Relaxed crystal structures

Hf4Mn2In5 (P2/m), relaxed in r2SCAN:
{"group": "P2/m", "cell": {"a": 7.584, "b": 3.267, "c": 9.178, "beta": 94.71}, "sites": [["Hf", "2m", 0.2877, 0, 0.5664], ["Hf", "2m", 0.312, 0, 0.1472], ["Mn", "2n", 0.426, 0.5, 0.3696], ["In", "1b", 0, 0.5, 0], ["In", "2n", 0.0452, 0.5, 0.3322], ["In", "2n", 0.3469, 0.5, 0.8595]]}

Ti2MnIn (P4/mmm), relaxed in r2SCAN:
{"group": "P4/mmm", "cell": {"a": 3.185, "c": 6.628}, "sites": [["Mn", "1a", 0, 0, 0], ["In", "1b", 0, 0, 0.5], ["Ti", "2h", 0.5, 0.5, 0.2093]]}

Hf2MnIn (P4/mmm), relaxed in r2SCAN:
{"group": "P4/mmm", "cell": {"a": 3.214, "c": 7.165}, "sites": [["Mn", "1a", 0, 0, 0], ["In", "1b", 0, 0, 0.5], ["Hf", "2h", 0.5, 0.5, 0.2101]]}

Ti5Mn2In3 (P4/mmm), relaxed in r2SCAN:
{"group": "P4/mmm", "cell": {"a": 3.161, "c": 17.234}, "sites": [["In", "1a", 0, 0, 0], ["Ti", "2h", 0.5, 0.5, 0.1133], ["Mn", "2g", 0, 0, 0.1954], ["Ti", "2h", 0.5, 0.5, 0.2742], ["In", "2g", 0, 0, 0.3879], ["Ti", "1d", 0.5, 0.5, 0.5]]}

Ti2MnIn (P4/mmm), relaxed in r2SCAN:
{"group": "P4/mmm", "cell": {"a": 3.062, "c": 13.643}, "sites": [["Ti", "1c", 0.5, 0.5, 0], ["Mn", "2g", 0, 0, 0.1126], ["Ti", "2h", 0.5, 0.5, 0.2049], ["In", "2g", 0, 0, 0.3545], ["Ti", "1d", 0.5, 0.5, 0.5]]}

Ta8Mn7In5 (P4/mmm), relaxed in r2SCAN:
{"group": "P4/mmm", "cell": {"a": 3.043, "c": 36.759}, "sites": [["Mn", "1a", 0, 0, 0], ["Ta", "2h", 0.5, 0.5, 0.0414], ["Mn", "2g", 0, 0, 0.0829], ["Ta", "2h", 0.5, 0.5, 0.1243], ["Mn", "2g", 0, 0, 0.1656], ["Ta", "2h", 0.5, 0.5, 0.2071], ["Mn", "2g", 0, 0, 0.2484], ["Ta", "2h", 0.5, 0.5, 0.2896], ["In", "2g", 0, 0, 0.3485], ["In", "2h", 0.5, 0.5, 0.4229], ["In", "1b", 0, 0, 0.5]]}

Ta8Mn7In5 (Pmmm), relaxed in r2SCAN:
{"group": "Pmmm", "cell": {"a": 3.042, "b": 3.039, "c": 37.053}, "sites": [["Mn", "1a", 0, 0, 0], ["Ta", "2t", 0.5, 0.5, 0.0411], ["Mn", "2q", 0, 0, 0.0823], ["Ta", "2t", 0.5, 0.5, 0.1234], ["Mn", "2q", 0, 0, 0.1644], ["Ta", "2t", 0.5, 0.5, 0.2056], ["Mn", "2q", 0, 0, 0.2465], ["Ta", "2t", 0.5, 0.5, 0.2875], ["In", "2q", 0, 0, 0.3456], ["In", "2r", 0, 0.5, 0.4211], ["In", "1c", 0, 0, 0.5]]}

Ta8Mn7In5 (P-4m2), relaxed in r2SCAN:
{"group": "P-4m2", "cell": {"a": 3.045, "c": 36.743}, "sites": [["Mn", "1a", 0, 0, 0], ["Ta", "2f", 0.5, 0.5, 0.0414], ["Mn", "2e", 0, 0, 0.0829], ["Ta", "2f", 0.5, 0.5, 0.1244], ["Mn", "2e", 0, 0, 0.1656], ["Ta", "2f", 0.5, 0.5, 0.2072], ["Mn", "2e", 0, 0, 0.2484], ["Ta", "2f", 0.5, 0.5, 0.2896], ["In", "2e", 0, 0, 0.3479], ["In", "2g", 0, 0.5, 0.423], ["In", "1c", 0.5, 0.5, 0.5]]}
